Relaxed point defects in ZrNbBa2O6 (P-3)

Each is one defect in a periodic cell, named by the atoms that it adds and removes. Nearby atoms may have rearranged, and its site needn't be the most stable one. Unless it was free, the lattice is the bulk crystal's, which may come from another functional.

One Zr vacancy (Ba24Nb12O72Zr11), relaxed in r2SCAN:
119
Lattice="-8.9888 -5.1897 0 8.9888 -5.1897 0 -17.9777 0 19.5177" pbc="T T T"
O -1.566 -6.248 1.089
O 4.422 -6.136 1.127
O 1.402 -5.975 1.125
O -4.613 -5.938 1.081
O -2.837 -3.475 1.113
O 3.067 -3.419 1.141
O 0.162 -8.61 1.152
O -7.519 -6.168 1.153
O -1.525 -0.739 1.174
Ba -2.987 -8.713 1.448
Ba -5.999 -3.432 1.43
Ba -0.012 -3.395 1.452
Nb -5.958 -6.893 2.106
Nb -0.037 -6.894 2.1
Nb -2.995 -1.732 2.277
O -4.547 -7.485 3.374
O -0.218 -5.381 3.368
O -4.333 -2.757 3.381
O -7.142 -7.838 3.54
O -1.181 -7.808 3.488
O 1.378 -7.449 3.533
O -6.167 -5.445 3.489
Ba -2.994 -5.165 3.51
Ba 2.996 -5.185 3.495
O -1.52 -2.445 3.484
O -3.255 -0.106 3.485
Ba -8.988 -5.199 3.865
Nb -3.045 -1.751 4.797
Nb -5.945 -6.969 4.968
Nb 0.033 -6.862 4.964
O -5.603 -8.657 5.826
O -1.602 -6.218 5.799
O -10.71 -6.032 5.812
O -4.556 -5.906 5.806
O 1.297 -5.685 5.819
O -4.727 -1.178 5.813
O -2.858 -3.487 5.865
O -7.332 -6.286 5.953
O -8.817 -3.208 5.952
Ba -11.658 -3.641 6.549
Ba -9.071 -8.283 6.551
Ba -6.204 -3.657 6.576
Zr -14.949 -5.225 6.917
Zr -2.977 -5.17 6.942
O -6.352 -1.543 8.348
O -7.155 -9.3 8.36
O -3.277 -6.766 8.39
O -13.48 -4.729 8.353
O -1.514 -4.667 8.382
O -4.224 -4.202 8.401
O -9.27 -7.016 8.755
O -7.285 -4.506 8.755
O -10.44 -4.059 8.756
Ba -11.97 -6.936 8.951
Ba -6.02 -6.894 8.975
Ba -9.007 -1.777 8.988
Zr -8.993 -5.197 9.471
Zr -15.011 -5.173 9.735
Zr -3.009 -5.23 9.76
Ba -6.075 -3.509 10.95
Ba -9.007 -8.549 10.952
Ba -11.909 -3.536 10.951
O -11.788 -8.81 11.1
O -7.694 -6.153 11.141
O -13.708 -6.135 11.077
O -16.454 -5.828 11.088
O -10.468 -5.839 11.144
O -4.477 -5.821 11.122
O -14.806 -3.601 11.089
O -8.809 -3.588 11.144
O -10.716 -0.983 11.118
Zr -8.992 -5.192 12.418
Zr -14.974 -5.196 12.552
Zr -2.994 -5.184 12.572
Ba -17.979 -6.948 13.432
Ba -15.004 -1.719 13.423
Ba -11.958 -6.905 13.484
O -13.408 -9.344 13.607
O -15.152 -6.943 13.59
O -9.158 -6.945 13.622
O -19.367 -4.463 13.605
O -13.375 -4.469 13.593
O -7.383 -4.461 13.619
O -16.406 -4.169 13.597
O -10.427 -4.173 13.625
O -12.162 -1.746 13.615
Nb -14.994 -8.657 14.71
Nb -11.973 -3.462 14.716
Nb -17.971 -3.445 14.713
O -14.788 -10.295 15.944
O -16.5 -7.965 15.937
O -13.655 -7.665 15.946
Ba -8.997 -5.19 15.922
O -17.793 -5.098 15.943
O -13.505 -2.805 15.942
O -16.628 -2.477 15.942
O -10.643 -2.475 15.941
Ba -20.97 -5.174 15.96
Ba -14.972 -5.19 15.959
O -11.818 -5.105 15.961
O -19.492 -2.792 15.952
Nb -14.992 -8.65 17.203
Nb -17.964 -3.452 17.207
Nb -11.984 -3.44 17.211
Ba -17.974 -6.918 17.961
Ba -14.984 -1.723 17.967
Ba -11.981 -6.904 18.07
O -16.418 -9.618 18.287
O -21.116 -6.892 18.252
O -15.109 -6.911 18.284
O -19.397 -4.443 18.283
O -13.424 -4.406 18.304
O -22.402 -4.193 18.277
O -16.41 -4.218 18.276
O -10.43 -4.202 18.314
O -18.095 -1.726 18.304
Zr -14.958 -5.202 19.44
Zr -20.968 -5.137 19.423
Zr -9.013 -5.193 19.483
